Relaxed structures: Im-3m Nb(110) on R3m GeTe(11-20)

13 cells of Nb(110) on 4 of GeTe(11-20), with [2-2-1] along [4-40-1]; the film is strained by +4.5% and −0.5% in the plane and −2.9% along its normal. The learned potential PET-MAD placed the film on the substrate, for up to three pairs of terminations. DFT then relaxed up to 6 Å on each side of the interface, with the rest of the substrate held and the rest of the film rigid, and the same atoms of each slab alone.

The interface (Ge44Nb65Te44), relaxed in r2SCAN+rVV10:
153
Lattice="-8.358 6.0019 0 -8.92 -6.0019 0 0 0 46.08" pbc="T T F"
Te -9.135 -3.241 6.934
Te -13.173 2.761 6.934
Te -8.854 2.761 6.934
Te -4.534 2.761 6.934
Ge -13.258 0.068 7.203
Ge -8.939 0.068 7.203
Ge -4.619 0.068 7.203
Ge -0.3 0.068 7.203
Ge -11.16 -3.065 8.814
Ge -6.84 -3.065 8.814
Ge -10.879 2.937 8.814
Ge -6.559 2.937 8.814
Te -15.475 -0.219 9.007
Te -11.156 -0.219 9.007
Te -6.836 -0.219 9.007
Te -2.517 -0.219 9.007
Te -9.098 -3.207 11.2
Te -4.778 -3.207 11.2
Te -8.817 2.794 11.2
Te -4.497 2.795 11.2
Ge -9.007 -5.924 11.279
Ge -13.045 0.078 11.279
Ge -8.726 0.078 11.279
Ge -4.406 0.078 11.279
Ge -10.958 -3.014 13.264
Ge -6.638 -3.014 13.264
Te -15.426 -0.207 13.264
Te -11.106 -0.207 13.264
Te -6.787 -0.207 13.264
Te -2.467 -0.207 13.264
Ge -10.677 2.988 13.264
Ge -6.358 2.988 13.264
Te -9.087 -3.208 15.352
Te -4.768 -3.208 15.352
Ge -12.977 -0.013 15.352
Ge -8.658 -0.013 15.352
Ge -4.338 -0.013 15.352
Ge -0.019 -0.013 15.352
Te -8.806 2.794 15.352
Te -4.487 2.794 15.352
Ge -10.958 -3.014 17.441
Ge -6.638 -3.014 17.441
Te -15.426 -0.207 17.441
Te -11.106 -0.207 17.441
Te -6.787 -0.207 17.441
Te -2.467 -0.207 17.441
Ge -10.677 2.988 17.441
Ge -6.358 2.988 17.441
Te -9.087 -3.208 19.529
Te -4.768 -3.208 19.529
Ge -12.977 -0.013 19.529
Ge -8.658 -0.013 19.529
Ge -4.338 -0.013 19.529
Ge -0.019 -0.013 19.529
Te -8.806 2.794 19.529
Te -4.487 2.794 19.529
Ge -10.958 -3.014 21.617
Ge -6.638 -3.014 21.617
Te -15.426 -0.207 21.617
Te -11.106 -0.207 21.617
Te -6.787 -0.207 21.617
Te -2.467 -0.207 21.617
Ge -10.677 2.988 21.617
Ge -6.358 2.988 21.617
Te -9.078 -3.171 23.688
Ge -4.333 -0.05 23.701
Ge -0.213 0.032 23.699
Te -4.495 2.758 23.744
Ge -12.891 -0.036 23.787
Te -8.819 2.804 23.758
Ge -8.87 -0.045 23.887
Te -13.13 2.75 23.905
Ge -11.086 -2.893 25.549
Te -15.518 -0.293 25.623
Te -2.357 -0.108 25.657
Ge -6.608 2.586 25.67
Ge -10.805 3.128 25.712
Te -11.025 -0.185 25.828
Te -6.858 -0.247 25.824
Ge -6.312 -3.776 26.32
Te -4.628 3.323 27.889
Te -9.342 -3.499 27.968
Te -8.704 2.832 27.967
Te -4.335 -1.891 28.197
Ge -13.388 1.012 28.179
Ge -7.9 -0.333 28.265
Ge -15.845 -0.16 28.283
Ge -3.128 1.037 28.268
Nb -13.701 -0.827 30.071
Nb -11.103 0.214 30.129
Nb -0.943 0.655 30.123
Nb -5.614 1.899 30.125
Nb -7.21 -4.334 30.152
Nb -11.72 -2.994 30.199
Nb -9.053 -1.945 30.166
Nb -6.383 -1.201 30.227
Nb -10.317 3.509 30.187
Nb -7.553 4.252 30.164
Nb -8.408 1.193 30.253
Nb -3.727 -0.249 30.357
Nb -12.921 2.447 30.354
Nb -9.515 -3.718 32.413
Nb -11.411 -1.406 32.381
Nb -15.995 -0.031 32.4
Nb -5.207 3.646 32.376
Nb -6.866 -2.807 32.465
Nb -1.414 -0.927 32.458
Nb -8.745 -0.464 32.487
Nb -6.043 0.449 32.492
Nb -13.331 0.829 32.477
Nb -3.292 1.407 32.473
Nb -10.638 1.816 32.465
Nb -7.92 2.758 32.474
Nb -4.17 -1.874 32.552
Nb -7.257 -4.412 34.694
Nb -11.844 -3.027 34.694
Nb -9.142 -2.104 34.694
Nb -6.441 -1.18 34.694
Nb -13.729 -0.719 34.694
Nb -3.739 -0.257 34.694
Nb -11.028 0.205 34.694
Nb -1.038 0.666 34.694
Nb -8.326 1.128 34.694
Nb -5.625 2.051 34.694
Nb -12.913 2.513 34.694
Nb -10.212 3.437 34.694
Nb -7.511 4.36 34.694
Nb -9.552 -3.722 36.983
Nb -6.85 -2.799 36.983
Nb -4.149 -1.875 36.983
Nb -11.437 -1.414 36.983
Nb -1.447 -0.952 36.983
Nb -8.736 -0.49 36.983
Nb -16.024 -0.029 36.983
Nb -6.034 0.433 36.983
Nb -13.323 0.895 36.983
Nb -3.333 1.356 36.983
Nb -10.621 1.818 36.983
Nb -7.92 2.741 36.983
Nb -5.218 3.665 36.983
Nb -7.259 -4.419 39.146
Nb -11.846 -3.034 39.146
Nb -9.144 -2.11 39.146
Nb -6.443 -1.187 39.146
Nb -13.731 -0.725 39.146
Nb -3.742 -0.264 39.146
Nb -11.03 0.198 39.146
Nb -1.04 0.66 39.146
Nb -8.329 1.122 39.146
Nb -5.627 2.045 39.146
Nb -12.915 2.507 39.146
Nb -10.214 3.43 39.146
Nb -7.513 4.353 39.146

The strained slab of Im-3m Nb(110) alone (Nb65), relaxed in r2SCAN+rVV10:
65
Lattice="-8.358 6.0019 0 -8.92 -6.0019 0 0 0 22.4" pbc="T T F"
Nb -7.262 -4.42 6.765
Nb -11.851 -3.035 6.765
Nb -9.146 -2.113 6.765
Nb -6.444 -1.188 6.764
Nb -13.732 -0.726 6.765
Nb -3.747 -0.265 6.765
Nb -11.033 0.198 6.765
Nb -1.042 0.658 6.765
Nb -8.333 1.12 6.765
Nb -5.627 2.044 6.765
Nb -12.919 2.507 6.765
Nb -10.216 3.428 6.765
Nb -7.518 4.352 6.765
Nb -9.554 -3.724 8.929
Nb -6.852 -2.801 8.929
Nb -4.151 -1.877 8.929
Nb -11.439 -1.415 8.929
Nb -1.45 -0.954 8.929
Nb -8.738 -0.492 8.929
Nb -16.026 -0.031 8.928
Nb -6.036 0.431 8.929
Nb -13.324 0.893 8.929
Nb -3.335 1.355 8.929
Nb -10.623 1.816 8.929
Nb -7.922 2.74 8.929
Nb -5.221 3.663 8.929
Nb -7.258 -4.412 11.202
Nb -11.845 -3.027 11.202
Nb -9.143 -2.104 11.202
Nb -6.442 -1.18 11.202
Nb -13.73 -0.719 11.202
Nb -3.741 -0.257 11.202
Nb -11.029 0.205 11.202
Nb -1.039 0.666 11.202
Nb -8.328 1.128 11.202
Nb -5.626 2.051 11.202
Nb -12.915 2.513 11.202
Nb -10.213 3.436 11.202
Nb -7.512 4.36 11.202
Nb -9.553 -3.722 13.491
Nb -6.851 -2.799 13.491
Nb -4.15 -1.875 13.491
Nb -11.438 -1.414 13.491
Nb -1.449 -0.952 13.491
Nb -8.737 -0.49 13.491
Nb -16.025 -0.029 13.491
Nb -6.036 0.433 13.491
Nb -13.324 0.895 13.491
Nb -3.334 1.356 13.491
Nb -10.622 1.818 13.491
Nb -7.921 2.741 13.491
Nb -5.22 3.665 13.491
Nb -7.26 -4.419 15.654
Nb -11.847 -3.034 15.654
Nb -9.146 -2.111 15.654
Nb -6.444 -1.187 15.654
Nb -13.732 -0.725 15.654
Nb -3.743 -0.264 15.654
Nb -11.031 0.198 15.654
Nb -1.041 0.66 15.654
Nb -8.33 1.121 15.654
Nb -5.628 2.045 15.654
Nb -12.917 2.506 15.654
Nb -10.215 3.43 15.654
Nb -7.514 4.353 15.654
